Relaxed structures: Pa-3 RuSe2(100) on Pm-3m SrZrO3(100)

1 cell of RuSe2(100) on 2 of SrZrO3(100), with [001] along [011]; the film is strained by −1.7% and −1.7% in the plane and +0.8% along its normal. The learned potential PET-MAD placed the film on the substrate, for up to three pairs of terminations. DFT then relaxed up to 6 Å on each side of the interface, with the rest of the substrate held and the rest of the film rigid, and the same atoms of each slab alone.

The interface (30 O, 16 Ru, 32 Se, 10 Sr and 10 Zr atoms), relaxed in r2SCAN+rVV10:
98
Lattice="4.1398 4.1398 0 -4.1398 4.1398 0 0 0 57.6" pbc="T T F"
O 2.052 2.053 6.912
O 2.052 6.193 6.912
Sr -4.128 4.151 7.223
Sr 0.012 4.151 7.223
Zr 2.069 2.069 8.937
Zr 2.069 6.209 8.937
O -0.002 2.063 8.994
O -2.073 4.137 8.993
O 2.067 4.137 8.993
O -0.002 6.203 8.994
O 2.069 2.069 11.069
Sr 0 4.137 11.129
O 2.069 6.209 11.069
Sr 0 8.277 11.129
Zr -2.07 2.07 13.124
O 0 2.07 13.124
Zr 2.07 2.07 13.124
O -2.07 4.14 13.124
O 2.07 4.14 13.124
O 0 6.21 13.124
Sr 0 0 15.194
O -2.07 2.07 15.194
O 2.07 2.07 15.194
Sr 0 4.14 15.194
Zr -2.07 2.07 17.264
O 0 2.07 17.264
Zr 2.07 2.07 17.264
O -2.07 4.14 17.264
O 2.07 4.14 17.264
O 0 6.21 17.264
Sr 0 0 19.334
O -2.07 2.07 19.334
O 2.07 2.07 19.334
Sr 0 4.14 19.334
O -0.001 5.747 21.224
O -2.512 4.144 21.348
O 2.477 4.141 21.436
Zr -2.044 6.197 21.386
Zr 2.038 6.215 21.387
O -0.003 2.45 21.548
O -1.691 6.135 23.443
O 1.702 6.314 23.446
Sr 4.13 4.149 23.52
Sr 0.014 4.163 23.525
O 0.018 2.021 25.14
O 2.005 4.165 25.209
O -1.933 4.165 25.444
Zr -2.027 6.22 25.406
Zr 2.034 6.24 25.413
O 0.02 6.368 25.867
Se -1.349 1.745 28.199
Se 1.764 2.752 28.206
Ru -0.313 3.768 28.979
Ru -0.345 7.925 28.959
Se -2.387 4.874 29.579
Se 0.769 5.866 29.577
Se -0.278 2.845 31.137
Se 2.876 3.836 31.128
Ru -2.341 5.91 31.858
Ru 1.797 5.911 31.856
Se -3.42 3.842 32.597
Se -0.272 4.834 32.598
Se -1.351 1.778 34.124
Se 1.807 2.764 34.128
Ru -0.267 3.843 34.856
Ru -0.266 7.986 34.857
Se -2.336 4.928 35.588
Se 0.817 5.91 35.587
Se -0.267 2.855 37.128
Se 2.891 3.842 37.129
Ru -2.333 5.917 37.858
Ru 1.805 5.914 37.856
Se -3.415 3.849 38.589
Se -0.264 4.833 38.588
Se -1.351 1.778 40.127
Se 1.807 2.764 40.131
Ru -0.267 3.843 40.859
Ru -0.266 7.986 40.86
Se -2.336 4.928 41.591
Se 0.817 5.91 41.59
Se -0.267 2.855 43.131
Se 2.891 3.842 43.132
Ru -2.333 5.917 43.861
Ru 1.805 5.914 43.859
Se -3.415 3.849 44.592
Se -0.264 4.833 44.591
Se -1.333 1.78 46.133
Se 1.81 2.78 46.135
Ru -0.262 3.849 46.871
Ru -0.258 7.987 46.87
Se -2.34 4.915 47.584
Se 0.806 5.91 47.584
Se -0.302 2.817 49.193
Se 2.848 3.807 49.192
Ru -2.355 5.806 49.729
Ru 1.698 5.895 49.728
Se -3.446 3.83 50.598
Se -0.282 4.805 50.599

The strained slab of Pa-3 RuSe2(100) alone (16 Ru and 32 Se atoms), relaxed in r2SCAN+rVV10:
48
Lattice="4.1398 4.1398 0 -4.1398 4.1398 0 0 0 35.84" pbc="T T F"
Se -1.367 1.787 6.705
Se 1.79 2.77 6.705
Ru -0.305 3.779 7.538
Ru 3.781 3.833 7.539
Se -2.383 4.91 8.133
Se 0.771 5.895 8.132
Se -0.28 2.863 9.691
Se 2.865 3.858 9.692
Ru -2.341 5.932 10.416
Ru 1.794 5.936 10.415
Se -3.424 3.864 11.158
Se -0.274 4.853 11.158
Se -1.356 1.798 12.685
Se 1.801 2.784 12.69
Ru -0.272 3.863 13.417
Ru -0.271 8.006 13.419
Se -2.341 4.947 14.15
Se 0.812 5.93 14.149
Se -0.272 2.875 15.689
Se 2.886 3.862 15.691
Ru -2.338 5.937 16.419
Ru 1.8 5.934 16.418
Se -0.27 4.852 17.149
Se -3.42 3.869 17.15
Se -1.356 1.798 18.688
Se 1.801 2.784 18.693
Ru -0.272 3.863 19.42
Ru -0.271 8.006 19.422
Se -2.341 4.947 20.153
Se 0.812 5.93 20.151
Se -0.272 2.875 21.692
Se 2.886 3.862 21.694
Ru -2.338 5.937 22.422
Ru 1.8 5.934 22.421
Se -3.42 3.869 23.153
Se -0.27 4.852 23.152
Se -1.339 1.8 24.695
Se 1.804 2.799 24.696
Ru -0.267 3.869 25.432
Ru -0.264 8.007 25.432
Se -2.345 4.934 26.145
Se 0.8 5.93 26.146
Se -0.307 2.837 27.755
Se 2.843 3.827 27.753
Ru -2.36 5.826 28.291
Ru 1.692 5.914 28.29
Se -3.451 3.85 29.159
Se -0.288 4.825 29.16

The interface (30 O, 16 Ru, 32 Se, 10 Sr and 10 Zr atoms), relaxed in r2SCAN+rVV10:
98
Lattice="4.1398 4.1398 0 -4.1398 4.1398 0 0 0 57.6" pbc="T T F"
O 0.002 2.064 6.986
O -2.064 4.136 6.985
O 2.075 4.136 6.985
Zr -2.072 6.205 6.973
O 0.002 6.204 6.986
Zr 2.068 6.205 6.973
Sr -0.008 4.134 8.806
Sr 4.132 4.134 8.806
O -2.065 2.068 8.926
O -2.065 6.208 8.926
Zr -2.069 2.069 11.018
O 0.004 2.07 11.012
O -2.056 4.139 11.014
O 2.084 4.139 11.014
Zr -2.069 6.209 11.018
O 0.004 6.21 11.012
Sr 0 0 13.064
O -2.07 2.07 13.064
O 2.07 2.07 13.064
Sr 0 4.14 13.064
Zr -2.07 2.07 15.133
O 0 2.07 15.133
Zr 2.07 2.07 15.133
O -2.07 4.14 15.133
O 2.07 4.14 15.133
O 0 6.21 15.133
Sr 0 0 17.203
O -2.07 2.07 17.203
O 2.07 2.07 17.203
Sr 0 4.14 17.203
Zr -2.07 2.07 19.273
O 0 2.07 19.273
Zr 2.07 2.07 19.273
O -2.07 4.14 19.273
O 2.07 4.14 19.273
O 0 6.21 19.273
Sr -0.028 0.064 21.279
Sr 0.064 4.113 21.279
O 1.863 2.189 21.351
O 2.188 6.003 21.351
O -1.737 4.109 23.138
O -0.031 6.543 23.139
Zr -2.13 6.134 23.423
Zr 1.993 6.151 23.423
O -0.041 1.653 23.576
O 1.653 4.099 23.576
Sr -0.311 3.996 25.194
Sr -0.145 7.969 25.195
O -2.219 2.467 25.454
O -1.674 6.061 25.453
Se 0.258 1.31 27.635
Se 1.307 4.401 27.635
Ru -1.829 2.298 28.32
Ru 2.295 2.314 28.32
Se -0.745 4.388 28.965
Se 0.245 7.538 28.966
Se 1.384 2.362 30.521
Se 2.359 5.527 30.521
Ru -3.847 4.431 31.253
Ru 0.288 4.436 31.251
Se -1.777 3.356 31.989
Se -0.786 6.506 31.99
Se 0.298 1.286 33.518
Se 1.281 4.439 33.514
Ru -1.775 2.365 34.246
Ru 2.365 2.368 34.248
Se -0.691 4.432 34.977
Se 0.296 7.589 34.978
Se 1.383 2.363 36.52
Se 2.365 5.516 36.518
Ru 0.298 0.299 37.248
Ru 0.296 4.436 37.246
Se -1.773 3.354 37.978
Se -0.784 6.511 37.979
Se 0.298 1.286 39.522
Se 1.281 4.439 39.517
Ru -1.775 2.365 40.249
Ru 2.365 2.368 40.251
Se -0.691 4.432 40.98
Se 0.296 7.589 40.982
Se 1.383 2.363 42.523
Se 2.365 5.516 42.521
Ru 0.296 4.436 43.249
Ru 0.298 0.299 43.251
Se -1.773 3.354 43.981
Se -0.784 6.511 43.982
Se 0.301 1.301 45.525
Se 1.298 4.442 45.524
Ru -1.77 2.37 46.261
Ru -1.767 6.508 46.261
Se -0.703 4.431 46.975
Se 0.291 7.576 46.974
Se 1.34 2.329 48.582
Se 2.329 5.478 48.584
Ru -3.864 4.327 49.12
Ru 0.189 4.416 49.119
Se -1.791 3.327 49.989
Se -0.815 6.491 49.988
